Relaxed structures: Cs2CaI4

In Cs2CaI4, one I atom in 20 (2-fold site) was replaced by Cl, Se or Br. All runs used one cell of 35 atoms, in which the atoms and the lattice relaxed.

Cs2CaI4 (I4/mmm), relaxed in r2SCAN+D3(BJ)-ATM:
{"group": "I4/mmm", "cell": {"a": 6.082, "c": 19.163}, "sites": [["Ca", "2a", 0, 0, 0], ["Cs", "4e", 0, 0, 0.3603], ["I", "4c", 0, 0.5, 0], ["I", "4e", 0, 0, 0.1627]]}

Cl substituting for I (2-fold site) in Cs2CaI4 (I4/mmm), 1 in 20, relaxed in r2SCAN:
{"group": "I4", "cell": {"a": 13.79, "c": 19.007}, "sites": [["Ca", "2a", 0, 0, 0.8231], ["Ca", "8c", 0.1007, 0.2997, 0.2974], ["Cl", "2a", 0, 0, 0.9613], ["Cs", "2a", 0, 0, 0.141], ["Cs", "2a", 0, 0, 0.4347], ["Cs", "8c", 0.0927, 0.2803, 0.6635], ["Cs", "8c", 0.1235, 0.3132, 0.9382], ["I", "2a", 0, 0, 0.6522], ["I", "4b", 0, 0.5, 0.3063], ["I", "8c", 0.0895, 0.2733, 0.4604], ["I", "8c", 0.0956, 0.7969, 0.8172], ["I", "8c", 0.0988, 0.8003, 0.2814], ["I", "8c", 0.1203, 0.3203, 0.1356]]}

Cl substituting for I (2-fold site) in Cs2CaI4 (I4/mmm), 1 in 20, relaxed in PBEsol:
{"group": "I4", "cell": {"a": 13.6, "c": 18.604}, "sites": [["Ca", "2a", 0, 0, 0.8252], ["Ca", "8c", 0.1009, 0.2999, 0.2969], ["Cl", "2a", 0, 0, 0.9644], ["Cs", "2a", 0, 0, 0.1421], ["Cs", "2a", 0, 0, 0.4322], ["Cs", "8c", 0.0921, 0.276, 0.6643], ["Cs", "8c", 0.1288, 0.3151, 0.9373], ["I", "2a", 0, 0, 0.6536], ["I", "4b", 0, 0.5, 0.3081], ["I", "8c", 0.0883, 0.2687, 0.4604], ["I", "8c", 0.0942, 0.796, 0.8196], ["I", "8c", 0.0988, 0.7999, 0.2781], ["I", "8c", 0.1254, 0.3239, 0.1349]]}

Cl substituting for I (2-fold site) in Cs2CaI4 (I4/mmm), 1 in 20, relaxed in r2SCAN+D3(BJ)-ATM:
{"group": "I4", "cell": {"a": 13.668, "c": 18.895}, "sites": [["Ca", "2a", 0, 0, 0.821], ["Ca", "8c", 0.1003, 0.2995, 0.2981], ["Cl", "2a", 0, 0, 0.9602], ["Cs", "2a", 0, 0, 0.1409], ["Cs", "2a", 0, 0, 0.437], ["Cs", "8c", 0.0933, 0.2841, 0.6632], ["Cs", "8c", 0.1197, 0.3114, 0.9383], ["I", "2a", 0, 0, 0.6495], ["I", "4b", 0, 0.5, 0.3056], ["I", "8c", 0.0906, 0.277, 0.4619], ["I", "8c", 0.0965, 0.7974, 0.8148], ["I", "8c", 0.0989, 0.8009, 0.2837], ["I", "8c", 0.1157, 0.3177, 0.135]]}

Se substituting for I (2-fold site) in Cs2CaI4 (I4/mmm), 1 in 20, spin-polarized, relaxed in r2SCAN:
{"group": "I4", "cell": {"a": 13.747, "c": 19.16}, "sites": [["Ca", "2a", 0, 0, 0.8097], ["Ca", "8c", 0.0998, 0.2998, 0.2987], ["Cs", "2a", 0, 0, 0.1497], ["Cs", "2a", 0, 0, 0.4371], ["Cs", "8c", 0.0938, 0.2898, 0.662], ["Cs", "8c", 0.1163, 0.3074, 0.9394], ["I", "2a", 0, 0, 0.6442], ["I", "4b", 0, 0.5, 0.3066], ["I", "8c", 0.0923, 0.2806, 0.4612], ["I", "8c", 0.0972, 0.7978, 0.8111], ["I", "8c", 0.0998, 0.8002, 0.2875], ["I", "8c", 0.1108, 0.3154, 0.1367], ["Se", "2a", 0, 0, 0.9596]]}

Se substituting for I (2-fold site) in Cs2CaI4 (I4/mmm), 1 in 20, spin-polarized, relaxed in PBEsol:
{"group": "I4", "cell": {"a": 13.577, "c": 18.717}, "sites": [["Ca", "2a", 0, 0, 0.8124], ["Ca", "8c", 0.1006, 0.3002, 0.2977], ["Cs", "2a", 0, 0, 0.1494], ["Cs", "2a", 0, 0, 0.4324], ["Cs", "8c", 0.0931, 0.28, 0.6631], ["Cs", "8c", 0.1261, 0.3112, 0.9387], ["I", "2a", 0, 0, 0.6456], ["I", "4b", 0, 0.5, 0.3095], ["I", "8c", 0.0892, 0.2707, 0.4605], ["I", "8c", 0.0936, 0.7962, 0.8179], ["I", "8c", 0.0997, 0.7989, 0.2807], ["I", "8c", 0.123, 0.3231, 0.1361], ["Se", "2a", 0, 0, 0.9624]]}

Se substituting for I (2-fold site) in Cs2CaI4 (I4/mmm), 1 in 20, spin-polarized, relaxed in r2SCAN+D3(BJ)-ATM:
{"group": "I4", "cell": {"a": 13.633, "c": 19.032}, "sites": [["Ca", "2a", 0, 0, 0.8082], ["Ca", "8c", 0.0996, 0.2998, 0.2991], ["Cs", "2a", 0, 0, 0.1496], ["Cs", "2a", 0, 0, 0.4372], ["Cs", "8c", 0.0946, 0.2918, 0.6619], ["Cs", "8c", 0.1148, 0.3061, 0.9395], ["I", "2a", 0, 0, 0.6423], ["I", "4b", 0, 0.5, 0.3072], ["I", "8c", 0.093, 0.2815, 0.4623], ["I", "8c", 0.0973, 0.7979, 0.8101], ["I", "8c", 0.0999, 0.8005, 0.2882], ["I", "8c", 0.1077, 0.3148, 0.1363], ["Se", "2a", 0, 0, 0.959]]}

Br substituting for I (2-fold site) in Cs2CaI4 (I4/mmm), 1 in 20, relaxed in r2SCAN:
{"group": "I4", "cell": {"a": 13.711, "c": 19.149}, "sites": [["Br", "2a", 0, 0, 0.9581], ["Ca", "2a", 0, 0, 0.8101], ["Ca", "8c", 0.0999, 0.2996, 0.2994], ["Cs", "2a", 0, 0, 0.1498], ["Cs", "2a", 0, 0, 0.4404], ["Cs", "8c", 0.0974, 0.2942, 0.6615], ["Cs", "8c", 0.1035, 0.3046, 0.9389], ["I", "2a", 0, 0, 0.6435], ["I", "4b", 0, 0.5, 0.2991], ["I", "8c", 0.0952, 0.2957, 0.4623], ["I", "8c", 0.0995, 0.8008, 0.2959], ["I", "8c", 0.0999, 0.7996, 0.8052], ["I", "8c", 0.1054, 0.303, 0.1367]]}

Br substituting for I (2-fold site) in Cs2CaI4 (I4/mmm), 1 in 20, relaxed in PBEsol:
{"group": "I4", "cell": {"a": 13.507, "c": 18.762}, "sites": [["Br", "2a", 0, 0, 0.9597], ["Ca", "2a", 0, 0, 0.8107], ["Ca", "8c", 0.0999, 0.2996, 0.2994], ["Cs", "2a", 0, 0, 0.1507], ["Cs", "2a", 0, 0, 0.44], ["Cs", "8c", 0.0979, 0.2935, 0.6622], ["Cs", "8c", 0.1038, 0.3057, 0.9381], ["I", "2a", 0, 0, 0.6432], ["I", "4b", 0, 0.5, 0.2983], ["I", "8c", 0.0946, 0.2963, 0.463], ["I", "8c", 0.0994, 0.801, 0.2961], ["I", "8c", 0.0997, 0.7995, 0.8051], ["I", "8c", 0.1059, 0.3021, 0.1359]]}

Br substituting for I (2-fold site) in Cs2CaI4 (I4/mmm), 1 in 20, relaxed in r2SCAN+D3(BJ)-ATM:
{"group": "I4", "cell": {"a": 13.612, "c": 19.017}, "sites": [["Br", "2a", 0, 0, 0.9599], ["Ca", "2a", 0, 0, 0.8111], ["Ca", "8c", 0.1, 0.2996, 0.2992], ["Cs", "2a", 0, 0, 0.1491], ["Cs", "2a", 0, 0, 0.4398], ["Cs", "8c", 0.0959, 0.2933, 0.6617], ["Cs", "8c", 0.1066, 0.3051, 0.939], ["I", "2a", 0, 0, 0.6436], ["I", "4b", 0, 0.5, 0.3014], ["I", "8c", 0.0947, 0.291, 0.4628], ["I", "8c", 0.0994, 0.7993, 0.8068], ["I", "8c", 0.0994, 0.8008, 0.2929], ["I", "8c", 0.1068, 0.3072, 0.1359]]}
